Relaxed structures from a DFT study of interstitial Fe at the 90° Shockley partial in Si (Fd-3m)

They can include metastable forms and reference structures, such as a clean host or a free molecule. Learned potentials proposed many of the starting structures, and made any amorphous part.

The defect in the dipole's cell (FeSi576, charge +1, net moment 3 μB), relaxed in r2SCAN:
577
Lattice="18.8433 -18.9121 -0.0004 21.0148 18.9121 -0.0003 0 0 15.3992" pbc="T T T"
Si 23.084 -12.991 0.045
Si 18.676 -12.2 0.042
Si 25.256 -12.158 0.035
Si 11.937 -9.837 0.037
Si 14.176 -9.041 0.002
Si 9.706 -5.784 0.05
Si 32.976 6.679 0.047
Si 26.251 9.062 0
Si 28.487 9.865 0.046
Si 15.169 12.168 0.036
Si 21.753 12.213 0.042
Si 17.341 13.001 0.045
Si 21.008 -16.151 0.106
Si 16.562 -15.346 0.098
Si 16.461 -12.987 0.053
Si 7.474 -6.647 0.055
Si 9.695 -3.368 0.069
Si 31.776 -2.886 0.129
Si 5.066 -2.746 0.112
Si 35.367 2.756 0.115
Si 8.647 2.898 0.128
Si 30.829 3.394 0.119
Si 4.341 3.569 0.104
Si 30.753 5.809 0.077
Si 23.967 13 0.051
Si 17.243 15.354 0.103
Si 23.87 15.36 0.097
Si 19.419 16.162 0.106
Si 37.947 -0.393 0.199
Si 2.481 0.404 0.199
Si 4.738 -0.391 0.265
Si 35.689 0.4 0.266
Si 31.328 -0.607 0.538
Si 9.09 0.62 0.534
Si 29.056 -0.605 1.414
Si 11.36 0.629 1.422
Si 15.742 -0.395 1.687
Si 22.413 -0.387 1.748
Si 18.004 0.395 1.749
Si 24.677 0.403 1.686
Si 26.37 -5.925 1.838
Si 26.431 -3.587 1.799
Si 13.148 -3.471 1.823
Si 19.9 -3.541 1.822
Si 28.643 -2.892 1.776
Si 15.449 -2.74 1.816
Si 22.136 -2.736 1.811
Si 18.28 2.744 1.812
Si 24.975 2.747 1.817
Si 11.776 2.91 1.782
Si 27.278 3.494 1.814
Si 13.99 3.597 1.798
Si 20.514 3.552 1.827
Si 14.053 5.935 1.839
Si 15.297 -9.835 1.932
Si 21.948 -9.843 1.916
Si 28.52 -9.798 1.861
Si 17.529 -9.052 1.917
Si 24.144 -9.037 1.904
Si 30.738 -6.788 1.856
Si 17.56 -6.69 1.874
Si 24.164 -6.694 1.862
Si 13.086 -5.851 1.879
Si 19.793 -5.9 1.863
Si 20.629 5.911 1.863
Si 27.338 5.869 1.881
Si 16.258 6.704 1.862
Si 22.862 6.705 1.875
Si 9.686 6.798 1.857
Si 16.281 9.048 1.905
Si 22.895 9.067 1.918
Si 11.903 9.808 1.862
Si 18.476 9.855 1.916
Si 25.126 9.85 1.931
Si 17.698 -16.142 2.031
Si 19.894 -15.348 2.023
Si 13.096 -13.012 1.988
Si 19.788 -12.992 1.973
Si 15.324 -12.206 1.971
Si 21.986 -12.198 1.963
Si 10.817 -9.02 1.963
Si 10.828 -6.615 1.962
Si 32.916 -5.982 1.966
Si 6.316 -5.883 1.986
Si 32.858 -3.65 2.041
Si 6.244 -3.511 2.024
Si 34.989 -2.764 2.039
Si 8.465 -2.647 2.031
Si 5.438 2.769 2.039
Si 34.193 3.529 2.027
Si 7.567 3.661 2.04
Si 7.508 5.992 1.966
Si 29.591 6.635 1.969
Si 29.613 9.041 1.964
Si 18.441 12.209 1.964
Si 25.105 12.221 1.969
Si 20.638 13.004 1.973
Si 20.534 15.36 2.023
Si 22.731 16.153 2.03
Si 1.411 -0.399 2.118
Si 39.017 0.41 2.118
Si 31.985 2.634 2.094
Si 34.627 -0.418 2.216
Si 5.805 0.423 2.213
Si 8.085 -0.309 2.393
Si 32.344 0.296 2.405
Si 12.373 -0.303 3.417
Si 28.044 0.315 3.414
Si 25.751 -0.398 3.586
Si 14.667 0.407 3.587
Si 29.647 -3.743 3.728
Si 16.552 -3.537 3.746
Si 23.201 -3.53 3.739
Si 18.813 -2.75 3.743
Si 25.423 -2.741 3.715
Si 12.025 -2.644 3.739
Si 19.082 -0.399 3.679
Si 21.338 0.409 3.679
Si 14.995 2.75 3.716
Si 28.396 2.654 3.735
Si 21.609 2.76 3.742
Si 17.217 3.54 3.741
Si 23.872 3.55 3.747
Si 10.773 3.758 3.732
Si 18.64 -9.84 3.847
Si 25.226 -9.825 3.834
Si 27.422 -9.05 3.788
Si 20.855 -9.048 3.836
Si 14.199 -6.664 3.808
Si 20.885 -6.689 3.793
Si 27.425 -6.73 3.768
Si 29.642 -6.05 3.767
Si 16.454 -5.9 3.793
Si 23.099 -5.887 3.781
Si 17.323 5.897 3.782
Si 23.97 5.913 3.793
Si 10.78 6.063 3.77
Si 12.998 6.74 3.768
Si 19.537 6.701 3.793
Si 26.223 6.683 3.809
Si 13.001 9.06 3.789
Si 19.569 9.06 3.836
Si 15.198 9.835 3.834
Si 21.783 9.854 3.848
Si 16.559 -15.347 3.948
Si 16.459 -12.987 3.902
Si 23.084 -12.991 3.895
Si 18.674 -12.2 3.892
Si 25.256 -12.158 3.885
Si 11.932 -9.844 3.886
Si 14.171 -9.045 3.852
Si 7.475 -6.651 3.905
Si 9.706 -5.784 3.899
Si 9.695 -3.368 3.919
Si 30.719 3.386 3.94
Si 30.722 5.802 3.902
Si 32.952 6.67 3.905
Si 26.255 9.062 3.85
Si 28.493 9.862 3.887
Si 15.169 12.169 3.886
Si 21.753 12.213 3.892
Si 17.342 13.001 3.896
Si 23.967 13.001 3.9
Si 23.87 15.36 3.946
Si 21.007 -16.151 3.957
Si 31.777 -2.893 3.98
Si 5.066 -2.746 3.962
Si 37.947 -0.393 4.049
Si 2.481 0.404 4.049
Si 35.364 2.756 3.967
Si 8.647 2.898 3.977
Si 4.34 3.568 3.954
Si 17.244 15.352 3.955
Si 19.419 16.162 3.957
Si 4.738 -0.391 4.114
Si 35.689 0.401 4.117
Si 31.332 -0.618 4.394
Si 9.09 0.62 4.383
Si 29.059 -0.62 5.269
Si 11.36 0.629 5.272
Si 15.743 -0.394 5.536
Si 24.675 0.405 5.535
Si 26.431 -3.587 5.648
Si 28.645 -2.901 5.63
Si 22.413 -0.386 5.597
Si 18.006 0.396 5.597
Si 11.775 2.911 5.632
Si 13.99 3.597 5.649
Si 28.52 -9.798 5.711
Si 30.737 -6.785 5.705
Si 17.56 -6.69 5.723
Si 24.164 -6.694 5.711
Si 13.086 -5.851 5.729
Si 19.793 -5.899 5.713
Si 26.37 -5.926 5.688
Si 13.149 -3.471 5.672
Si 19.9 -3.54 5.671
Si 15.449 -2.74 5.665
Si 22.136 -2.735 5.66
Si 18.285 2.745 5.66
Si 24.971 2.75 5.665
Si 27.269 3.487 5.665
Si 20.521 3.552 5.671
Si 14.053 5.935 5.689
Si 20.629 5.91 5.712
Si 27.339 5.866 5.725
Si 16.259 6.704 5.712
Si 22.861 6.703 5.722
Si 9.687 6.798 5.707
Si 11.903 9.81 5.711
Si 13.094 -13.014 5.835
Si 19.787 -12.993 5.823
Si 15.321 -12.206 5.82
Si 21.985 -12.198 5.813
Si 15.296 -9.836 5.78
Si 21.947 -9.844 5.766
Si 17.528 -9.053 5.767
Si 10.815 -9.02 5.811
Si 24.143 -9.038 5.754
Si 10.828 -6.616 5.811
Si 32.917 -5.984 5.817
Si 6.317 -5.883 5.834
Si 7.508 5.992 5.816
Si 29.595 6.635 5.811
Si 16.281 9.048 5.755
Si 29.611 9.039 5.812
Si 22.897 9.066 5.767
Si 18.476 9.854 5.767
Si 25.127 9.852 5.779
Si 18.441 12.208 5.814
Si 25.105 12.222 5.819
Si 20.638 13.004 5.823
Si 17.695 -16.142 5.881
Si 19.893 -15.348 5.873
Si 32.859 -3.654 5.892
Si 6.245 -3.511 5.873
Si 34.987 -2.76 5.889
Si 8.465 -2.647 5.881
Si 31.963 2.657 5.892
Si 5.439 2.769 5.889
Si 34.182 3.526 5.875
Si 7.568 3.661 5.89
Si 20.534 15.36 5.873
Si 22.731 16.153 5.879
Si 1.411 -0.399 5.968
Si 39.017 0.41 5.968
Si 34.622 -0.413 6.064
Si 5.805 0.422 6.063
Si 8.085 -0.309 6.243
Si 32.341 0.319 6.246
Si 12.374 -0.303 7.266
Si 28.044 0.313 7.262
Si 25.751 -0.398 7.433
Si 14.668 0.407 7.436
Si 19.081 -0.399 7.528
Si 21.337 0.409 7.527
Si 27.423 -9.05 7.638
Si 20.885 -6.689 7.642
Si 27.425 -6.73 7.617
Si 29.644 -6.053 7.619
Si 16.453 -5.9 7.643
Si 23.099 -5.887 7.631
Si 29.65 -3.747 7.581
Si 16.551 -3.537 7.596
Si 23.201 -3.53 7.588
Si 18.813 -2.75 7.592
Si 25.424 -2.741 7.564
Si 12.025 -2.644 7.589
Si 28.396 2.655 7.58
Si 14.997 2.75 7.564
Si 21.606 2.76 7.592
Si 17.22 3.54 7.588
Si 23.866 3.551 7.594
Si 10.773 3.758 7.582
Si 17.324 5.897 7.632
Si 23.967 5.913 7.641
Si 10.78 6.063 7.62
Si 12.998 6.741 7.618
Si 19.538 6.701 7.643
Si 26.219 6.684 7.648
Si 13.001 9.061 7.638
Si 23.084 -12.991 7.744
Si 18.673 -12.2 7.741
Si 25.257 -12.158 7.734
Si 11.932 -9.844 7.733
Si 18.639 -9.84 7.697
Si 25.226 -9.825 7.683
Si 14.171 -9.045 7.7
Si 20.854 -9.048 7.685
Si 14.199 -6.664 7.658
Si 9.706 -5.784 7.748
Si 30.722 5.8 7.746
Si 19.57 9.059 7.686
Si 26.254 9.064 7.698
Si 15.198 9.834 7.685
Si 21.784 9.853 7.697
Si 28.492 9.864 7.733
Si 15.17 12.167 7.736
Si 21.753 12.213 7.742
Si 17.342 13.001 7.745
Si 21.009 -16.151 7.805
Si 16.556 -15.347 7.798
Si 16.458 -12.988 7.75
Si 7.475 -6.65 7.754
Si 9.696 -3.368 7.769
Si 31.777 -2.889 7.828
Si 5.067 -2.747 7.812
Si 35.359 2.757 7.812
Si 8.647 2.898 7.827
Si 30.721 3.385 7.772
Si 4.341 3.569 7.803
Si 32.951 6.67 7.752
Si 23.968 13.001 7.75
Si 17.243 15.354 7.803
Si 23.87 15.36 7.797
Si 19.419 16.162 7.806
Si 37.947 -0.393 7.899
Si 2.481 0.404 7.899
Si 4.739 -0.391 7.964
Si 35.689 0.401 7.964
Si 31.334 -0.611 8.234
Si 9.09 0.62 8.233
Si 29.063 -0.62 9.114
Si 11.36 0.629 9.121
Si 15.743 -0.395 9.385
Si 22.412 -0.387 9.446
Si 18.005 0.396 9.446
Si 24.674 0.403 9.382
Si 26.37 -5.926 9.537
Si 26.431 -3.588 9.496
Si 13.148 -3.471 9.521
Si 19.899 -3.541 9.521
Si 28.646 -2.901 9.48
Si 15.449 -2.74 9.514
Si 22.135 -2.736 9.509
Si 18.283 2.745 9.51
Si 24.968 2.748 9.511
Si 11.776 2.911 9.481
Si 27.264 3.495 9.501
Si 13.991 3.597 9.498
Si 20.518 3.552 9.519
Si 14.053 5.936 9.538
Si 15.296 -9.835 9.629
Si 21.948 -9.843 9.615
Si 28.52 -9.798 9.56
Si 17.528 -9.053 9.617
Si 24.144 -9.038 9.603
Si 30.738 -6.788 9.556
Si 17.56 -6.69 9.573
Si 24.164 -6.694 9.56
Si 13.086 -5.851 9.578
Si 19.793 -5.9 9.562
Si 20.63 5.91 9.564
Si 27.334 5.87 9.564
Si 29.586 6.639 9.647
Si 16.259 6.704 9.562
Si 22.863 6.703 9.572
Si 9.686 6.798 9.556
Si 16.281 9.048 9.605
Si 22.896 9.066 9.617
Si 11.904 9.808 9.561
Si 18.476 9.855 9.616
Si 25.126 9.851 9.627
Si 17.7 -16.142 9.728
Si 19.896 -15.348 9.721
Si 13.095 -13.013 9.681
Si 19.789 -12.992 9.671
Si 15.323 -12.206 9.67
Si 21.986 -12.197 9.662
Si 10.816 -9.02 9.658
Si 10.828 -6.616 9.661
Si 32.917 -5.983 9.666
Si 6.317 -5.885 9.684
Si 32.859 -3.652 9.739
Si 6.245 -3.512 9.724
Si 34.988 -2.761 9.739
Si 8.466 -2.647 9.73
Si 31.969 2.643 9.718
Si 5.438 2.769 9.739
Si 34.186 3.528 9.727
Si 7.567 3.661 9.74
Si 7.508 5.992 9.666
Si 29.611 9.042 9.658
Si 18.441 12.209 9.663
Si 25.105 12.222 9.67
Si 20.638 13.004 9.673
Si 20.534 15.36 9.723
Si 22.731 16.153 9.729
Si 1.411 -0.399 9.817
Si 39.017 0.41 9.817
Si 34.625 -0.414 9.914
Si 5.805 0.423 9.913
Si 8.085 -0.309 10.093
Si 32.342 0.309 10.097
Si 12.374 -0.303 11.116
Si 28.045 0.298 11.112
Si 25.747 -0.401 11.281
Si 14.668 0.407 11.286
Si 29.65 -3.748 11.43
Si 16.551 -3.537 11.445
Si 23.2 -3.532 11.438
Si 18.812 -2.751 11.442
Si 25.423 -2.744 11.413
Si 12.025 -2.644 11.439
Si 19.079 -0.4 11.378
Si 21.335 0.407 11.376
Si 28.365 2.644 11.416
Si 14.996 2.75 11.415
Si 21.599 2.758 11.442
Si 17.219 3.54 11.439
Si 23.86 3.552 11.436
Si 10.773 3.758 11.432
Si 18.641 -9.84 11.546
Si 25.226 -9.824 11.533
Si 27.423 -9.05 11.488
Si 20.855 -9.048 11.535
Si 14.199 -6.663 11.507
Si 20.885 -6.69 11.492
Si 27.425 -6.73 11.467
Si 29.644 -6.053 11.469
Si 16.454 -5.9 11.493
Si 23.099 -5.888 11.48
Si 17.323 5.897 11.482
Si 23.97 5.914 11.494
Si 10.78 6.063 11.47
Si 12.998 6.74 11.468
Si 19.537 6.701 11.493
Si 26.225 6.683 11.489
Si 13.001 9.06 11.488
Si 19.569 9.059 11.536
Si 26.252 9.063 11.549
Si 15.198 9.835 11.534
Si 21.784 9.854 11.547
Si 16.565 -15.346 11.645
Si 16.463 -12.987 11.598
Si 23.084 -12.991 11.594
Si 18.677 -12.199 11.59
Si 25.256 -12.158 11.584
Si 11.932 -9.841 11.583
Si 14.173 -9.044 11.55
Si 7.476 -6.65 11.606
Si 9.706 -5.784 11.597
Si 9.695 -3.368 11.619
Si 30.738 3.384 11.608
Si 30.735 5.823 11.574
Si 32.97 6.674 11.607
Si 28.49 9.861 11.58
Si 15.169 12.169 11.586
Si 21.753 12.213 11.591
Si 17.341 13.002 11.595
Si 23.967 13.001 11.6
Si 23.87 15.36 11.646
Si 21.008 -16.151 11.655
Si 31.778 -2.892 11.678
Si 5.066 -2.746 11.662
Si 37.948 -0.393 11.749
Si 2.481 0.404 11.748
Si 35.371 2.758 11.658
Si 8.647 2.898 11.677
Si 4.341 3.569 11.653
Si 17.243 15.354 11.654
Si 19.419 16.162 11.656
Si 4.738 -0.391 11.814
Si 35.69 0.402 11.814
Si 31.336 -0.615 12.085
Si 9.09 0.62 12.083
Si 29.068 -0.624 12.965
Si 11.36 0.629 12.971
Si 15.742 -0.395 13.236
Si 24.664 0.377 13.235
Si 26.431 -3.588 13.347
Si 28.646 -2.904 13.33
Si 22.399 -0.396 13.297
Si 18.005 0.395 13.297
Si 11.776 2.911 13.331
Si 27.171 3.473 13.31
Si 13.99 3.597 13.348
Si 28.52 -9.798 13.41
Si 30.738 -6.787 13.406
Si 17.56 -6.69 13.423
Si 24.164 -6.694 13.411
Si 13.085 -5.853 13.428
Si 19.792 -5.901 13.413
Si 26.37 -5.926 13.387
Si 13.147 -3.472 13.372
Si 19.896 -3.543 13.371
Si 15.449 -2.741 13.365
Si 22.131 -2.743 13.36
Si 18.282 2.744 13.36
Si 24.897 2.721 13.377
Si 20.518 3.552 13.372
Si 14.053 5.935 13.388
Si 20.629 5.911 13.413
Si 27.31 5.858 13.421
Si 16.258 6.704 13.412
Si 22.861 6.705 13.422
Si 9.686 6.798 13.406
Si 11.904 9.809 13.411
Si 13.111 -13.008 13.532
Si 19.788 -12.992 13.522
Si 15.334 -12.201 13.519
Si 21.986 -12.197 13.513
Si 15.299 -9.832 13.48
Si 21.948 -9.843 13.465
Si 17.53 -9.052 13.466
Si 10.818 -9.024 13.511
Si 24.144 -9.038 13.453
Si 10.825 -6.616 13.511
Si 32.917 -5.983 13.516
Si 6.316 -5.883 13.535
Si 7.508 5.992 13.515
Si 29.609 6.639 13.507
Si 16.281 9.048 13.454
Si 22.895 9.067 13.467
Si 29.601 9.057 13.518
Si 18.476 9.855 13.466
Si 25.126 9.851 13.479
Si 18.441 12.209 13.513
Si 25.105 12.222 13.519
Si 20.638 13.004 13.522
Si 17.698 -16.142 13.58
Si 19.895 -15.348 13.573
Si 32.858 -3.651 13.591
Si 6.244 -3.511 13.573
Si 34.986 -2.759 13.589
Si 8.465 -2.647 13.58
Si 32.005 2.654 13.596
Si 5.438 2.769 13.588
Si 34.211 3.537 13.571
Si 7.567 3.661 13.589
Fe 29.514 4.13 13.595
Si 20.534 15.36 13.573
Si 22.731 16.153 13.579
Si 1.411 -0.399 13.667
Si 39.017 0.41 13.667
Si 34.624 -0.41 13.763
Si 5.805 0.423 13.763
Si 8.085 -0.309 13.943
Si 32.336 0.31 13.947
Si 28.048 0.32 14.942
Si 12.374 -0.303 14.966
Si 25.752 -0.399 15.136
Si 14.668 0.407 15.136
Si 19.079 -0.4 15.229
Si 21.334 0.407 15.231
Si 27.423 -9.05 15.338
Si 20.885 -6.689 15.342
Si 27.425 -6.73 15.317
Si 29.644 -6.052 15.32
Si 16.454 -5.899 15.343
Si 23.1 -5.887 15.331
Si 29.65 -3.746 15.282
Si 16.551 -3.537 15.296
Si 23.201 -3.53 15.289
Si 18.812 -2.751 15.293
Si 25.425 -2.743 15.264
Si 12.025 -2.644 15.289
Si 14.996 2.75 15.264
Si 28.392 2.666 15.269
Si 21.594 2.759 15.297
Si 17.218 3.54 15.289
Si 23.852 3.555 15.316
Si 10.773 3.758 15.282
Si 17.323 5.897 15.331
Si 23.967 5.916 15.342
Si 10.779 6.063 15.319
Si 12.998 6.74 15.318
Si 19.537 6.701 15.343
Si 13.001 9.06 15.338
Si 18.64 -9.84 15.397
Si 25.226 -9.824 15.383
Si 20.855 -9.048 15.385
Si 14.2 -6.662 15.358
Si 26.224 6.68 15.365
Si 19.569 9.06 15.386
Si 15.198 9.834 15.384
Si 21.784 9.854 15.397
